Relaxed structures: Pm-3m LaB6(111) on Fm-3m CaF2(111)

3 cells of LaB6(111) on 7 of CaF2(111), with [11-2] along [2-31]; the film is strained by −0.1% and −0.1% in the plane and +0.0% along its normal. The learned potential PET-MAD placed the film on the substrate, for up to three pairs of terminations. DFT then relaxed up to 6 Å on each side of the interface, with the rest of the substrate held and the rest of the film rigid, and the same atoms of each slab alone.

The interface (90 B, 42 Ca, 84 F and 15 La atoms), relaxed in r2SCAN+rVV10:
231
Lattice="-1.9187 9.9698 0 -7.6747 -6.6465 0 0 0 43.2" pbc="T T F"
F -5.752 -3.321 6.577
F -7.67 0.002 6.577
F -3.833 0.002 6.577
F -9.589 3.325 6.577
F -5.752 3.325 6.577
F -1.914 3.325 6.577
F -3.833 6.649 6.577
Ca -7.673 -2.217 7.386
Ca -3.835 -2.217 7.386
Ca -5.754 1.106 7.386
Ca -1.917 1.106 7.386
Ca -7.673 4.429 7.386
Ca -3.835 4.429 7.386
Ca -1.917 7.753 7.386
F -7.67 -4.431 8.176
F -5.752 -1.108 8.176
F -1.914 -1.108 8.176
F -7.67 2.216 8.176
F -3.833 2.216 8.176
F -5.752 5.539 8.176
F -1.914 5.539 8.176
F -7.674 -2.216 9.718
F -3.837 -2.216 9.718
F -5.756 1.107 9.718
F -1.918 1.107 9.718
F -7.674 4.431 9.718
F -3.837 4.43 9.718
F -1.918 7.754 9.718
Ca -7.678 -4.432 10.502
Ca -5.76 -1.108 10.502
Ca -1.922 -1.108 10.502
Ca -7.678 2.215 10.502
Ca -3.841 2.215 10.502
Ca -5.76 5.538 10.502
Ca -1.922 5.538 10.502
F -5.756 -3.325 11.291
F -7.675 -0.002 11.291
F -3.837 -0.002 11.291
F -5.756 3.322 11.291
F -1.919 3.322 11.291
F -3.837 6.645 11.291
F -1.919 9.968 11.291
F -7.675 -4.431 12.862
F -5.756 -1.108 12.862
F -1.919 -1.108 12.862
F -7.675 2.216 12.862
F -3.837 2.216 12.862
F -5.756 5.539 12.862
F -1.919 5.539 12.862
Ca -5.756 -3.323 13.645
Ca -7.675 0 13.645
Ca -3.837 0 13.645
Ca 0 0 13.645
Ca -5.756 3.323 13.645
Ca -1.919 3.323 13.645
Ca -3.837 6.646 13.645
F -7.675 -2.216 14.428
F -3.837 -2.216 14.428
F -5.756 1.108 14.428
F -1.919 1.108 14.428
F -7.675 4.431 14.428
F -3.837 4.431 14.428
F -1.919 7.754 14.428
F -5.756 -3.323 15.995
F -7.675 0 15.995
F -3.837 0 15.995
F 0 0 15.995
F -5.756 3.323 15.995
F -1.919 3.323 15.995
F -3.837 6.646 15.995
Ca -7.675 -2.216 16.778
Ca -3.837 -2.216 16.778
Ca -5.756 1.108 16.778
Ca -1.919 1.108 16.778
Ca -7.675 4.431 16.778
Ca -3.837 4.431 16.778
Ca -1.919 7.754 16.778
F -7.675 -4.431 17.562
F -5.756 -1.108 17.562
F -1.919 -1.108 17.562
F -7.675 2.216 17.562
F -3.837 2.216 17.562
F -5.756 5.539 17.562
F -1.919 5.539 17.562
F -7.68 -2.202 19.118
F -3.871 -2.223 19.146
F -5.756 1.108 19.123
F -1.928 1.097 19.118
F -7.661 4.429 19.118
F -3.815 4.406 19.146
F -1.908 7.787 19.146
Ca -7.675 -4.431 19.899
Ca -5.792 -1.133 19.931
Ca -1.915 -1.089 19.901
Ca -3.799 2.197 19.931
Ca -7.679 2.259 19.931
Ca -5.775 5.533 19.901
Ca -1.905 5.526 19.901
F -3.837 6.647 20.626
F -3.917 -0.02 20.702
F -7.652 0.079 20.702
F -5.699 3.264 20.702
F -7.671 -6.537 20.761
F -5.852 -3.375 20.761
F -1.826 3.265 20.761
F -1.913 -1.03 22.158
F -5.825 5.505 22.158
F -1.854 5.496 22.157
F -5.915 -1.248 22.338
F -3.638 2.148 22.337
F -7.717 2.423 22.338
F -7.675 -4.43 22.883
Ca -3.837 6.647 22.9
Ca -3.936 -0.084 22.996
Ca -7.7 0.127 22.995
Ca -5.634 3.281 22.996
Ca -5.624 -3.368 23.264
Ca -0.104 -0.091 23.265
Ca -1.947 3.458 23.265
F -3.726 -2.241 23.61
F -5.757 1.108 23.635
F -3.869 4.54 23.608
F -1.997 7.672 23.61
F -8.106 -1.71 24.295
F -2.144 0.492 24.293
F -7.026 4.547 24.293
B -5.831 -2.817 26.312
B -4.246 -2.517 26.291
B -5.304 -1.29 26.303
B -8.075 1.91 26.313
B -3.919 2.71 26.305
B -2.333 3.018 26.319
B -9.133 3.131 26.311
B -3.386 4.24 26.281
B -1.992 8.254 26.283
La -8.305 -1.157 26.675
La -2.525 0.034 26.674
La -6.447 4.443 26.675
B -7.49 -5.416 27.082
B -6.924 -3.769 27.082
B -5.571 0.125 27.081
B -6.717 1.435 27.091
B -5.007 1.768 27.082
B -0.963 2.546 27.092
B -3.659 5.662 27.051
B -4.797 6.981 27.062
B -3.084 7.303 27.052
B -6.72 -4.758 28.543
B -7.876 -3.434 28.543
B -6.53 0.44 28.542
B -4.801 0.776 28.541
B -0.768 1.545 28.543
B -5.952 2.107 28.542
B -4.612 5.977 28.515
B -2.881 6.314 28.515
B -4.034 7.649 28.515
La -5.134 -2.207 29.086
La -8.959 2.221 29.084
La -3.212 3.317 29.084
B -8.133 -2.107 29.522
B -2.371 -1.004 29.516
B -7.548 -0.445 29.523
B -3.524 0.336 29.524
B -1.789 0.659 29.522
B -6.209 3.432 29.523
B -7.36 4.77 29.523
B -5.625 5.097 29.516
B -1.611 5.876 29.516
B -7.365 -1.448 30.961
B -3.338 -0.663 30.959
B -1.605 -0.345 30.959
B -8.508 -0.105 30.959
B -2.747 1 30.96
B -7.175 3.773 30.96
B -5.441 4.094 30.959
B -1.425 4.881 30.959
B -6.581 5.436 30.958
La -7.68 -4.43 31.459
La -5.761 1.109 31.459
La -3.842 6.647 31.459
B -4.909 -3.195 31.928
B -6.077 -1.908 31.931
B -4.377 -1.543 31.929
B -8.746 1.236 31.928
B -2.99 2.343 31.928
B -8.214 2.888 31.929
B -4.159 3.631 31.931
B -2.458 3.996 31.929
B -2.24 9.17 31.931
B -5.886 -2.881 33.382
B -4.163 -2.544 33.383
B -5.318 -1.221 33.381
B -8.001 1.887 33.383
B -3.967 2.657 33.382
B -2.245 2.995 33.383
B -9.155 3.21 33.381
B -3.399 4.318 33.381
B -2.049 8.196 33.382
La -8.317 -1.113 33.807
La -2.561 -0.006 33.807
La -6.398 4.426 33.807
B -7.493 -5.416 34.355
B -6.921 -3.777 34.355
B -5.574 0.123 34.355
B -6.707 1.439 34.357
B -5.002 1.761 34.355
B -0.952 2.547 34.357
B -3.656 5.662 34.355
B -4.789 6.978 34.357
B -3.083 7.3 34.355
B -6.739 -4.758 35.837
B -7.865 -3.458 35.842
B -6.512 0.457 35.837
B -4.82 0.78 35.837
B -0.756 1.565 35.837
B -5.946 2.081 35.842
B -4.593 5.996 35.837
B -2.902 6.319 35.837
B -4.027 7.619 35.842
La -5.13 -2.22 36.161
La -8.967 2.211 36.161
La -3.211 3.319 36.161
B -8.14 -2.022 36.57
B -2.384 -0.914 36.57
B -7.613 -0.5 36.573
B -3.442 0.301 36.568
B -1.857 0.608 36.573
B -6.221 3.517 36.57
B -7.279 4.733 36.568
B -5.694 5.039 36.573
B -1.523 5.84 36.568

The strained slab of Pm-3m LaB6(111) alone (90 B and 15 La atoms), relaxed in r2SCAN+rVV10:
105
Lattice="-1.9187 9.9698 0 -7.6747 -6.6465 0 0 0 24" pbc="T T F"
B -5.836 -2.824 6.846
B -5.304 -1.297 6.846
B -3.918 2.714 6.846
B -9.142 3.134 6.846
B -3.386 4.242 6.846
B -1.999 8.253 6.846
B -4.248 -2.521 6.858
B -8.085 1.91 6.858
B -2.329 3.018 6.858
La -8.317 -1.11 7.293
La -2.561 -0.002 7.293
La -6.398 4.429 7.293
B -7.493 -5.418 7.625
B -6.925 -3.772 7.626
B -5.574 0.12 7.625
B -6.722 1.438 7.639
B -5.006 1.767 7.626
B -0.966 2.545 7.639
B -3.656 5.659 7.625
B -4.804 6.976 7.639
B -3.088 7.306 7.626
B -6.72 -4.762 9.088
B -7.875 -3.433 9.089
B -6.529 0.436 9.089
B -4.802 0.777 9.088
B -0.773 1.544 9.089
B -5.956 2.106 9.09
B -4.61 5.975 9.089
B -2.883 6.316 9.088
B -4.037 7.645 9.089
La -5.137 -2.212 9.644
La -8.974 2.219 9.644
La -3.218 3.327 9.644
B -8.13 -2.112 10.075
B -2.374 -1.004 10.075
B -7.545 -0.445 10.075
B -3.529 0.337 10.075
B -1.789 0.662 10.075
B -6.211 3.427 10.075
B -7.366 4.768 10.075
B -5.626 5.093 10.075
B -1.61 5.876 10.075
B -7.363 -1.45 11.513
B -3.342 -0.661 11.512
B -1.607 -0.342 11.513
B -8.505 -0.106 11.512
B -2.749 1.002 11.512
B -7.179 3.77 11.512
B -5.444 4.088 11.513
B -1.423 4.878 11.512
B -6.587 5.433 11.512
La -7.681 -4.431 12.012
La -5.763 1.108 12.012
La -3.844 6.646 12.012
B -4.91 -3.196 12.48
B -6.079 -1.909 12.483
B -4.378 -1.544 12.481
B -8.748 1.235 12.48
B -2.992 2.342 12.48
B -8.216 2.887 12.481
B -4.16 3.63 12.483
B -2.46 3.995 12.481
B -2.242 9.169 12.483
B -5.888 -2.882 13.934
B -4.165 -2.545 13.935
B -5.319 -1.222 13.933
B -8.002 1.886 13.935
B -3.969 2.656 13.934
B -2.246 2.994 13.935
B -9.157 3.209 13.933
B -3.401 4.317 13.933
B -2.05 8.195 13.934
La -8.319 -1.114 14.359
La -2.563 -0.007 14.359
La -6.4 4.424 14.359
B -7.495 -5.417 14.907
B -6.922 -3.778 14.907
B -5.576 0.122 14.907
B -6.709 1.438 14.909
B -5.003 1.76 14.907
B -0.953 2.546 14.909
B -3.657 5.661 14.907
B -4.79 6.977 14.909
B -3.085 7.299 14.907
B -6.741 -4.759 16.389
B -7.866 -3.459 16.394
B -6.514 0.456 16.39
B -4.822 0.779 16.389
B -0.757 1.564 16.39
B -5.947 2.079 16.394
B -4.595 5.995 16.39
B -2.903 6.318 16.389
B -4.029 7.618 16.394
La -5.131 -2.221 16.713
La -8.968 2.21 16.713
La -3.212 3.318 16.713
B -8.142 -2.023 17.122
B -2.385 -0.915 17.122
B -7.614 -0.501 17.125
B -3.443 0.3 17.12
B -1.858 0.607 17.125
B -6.223 3.516 17.122
B -7.28 4.731 17.12
B -5.696 5.037 17.125
B -1.524 5.839 17.12
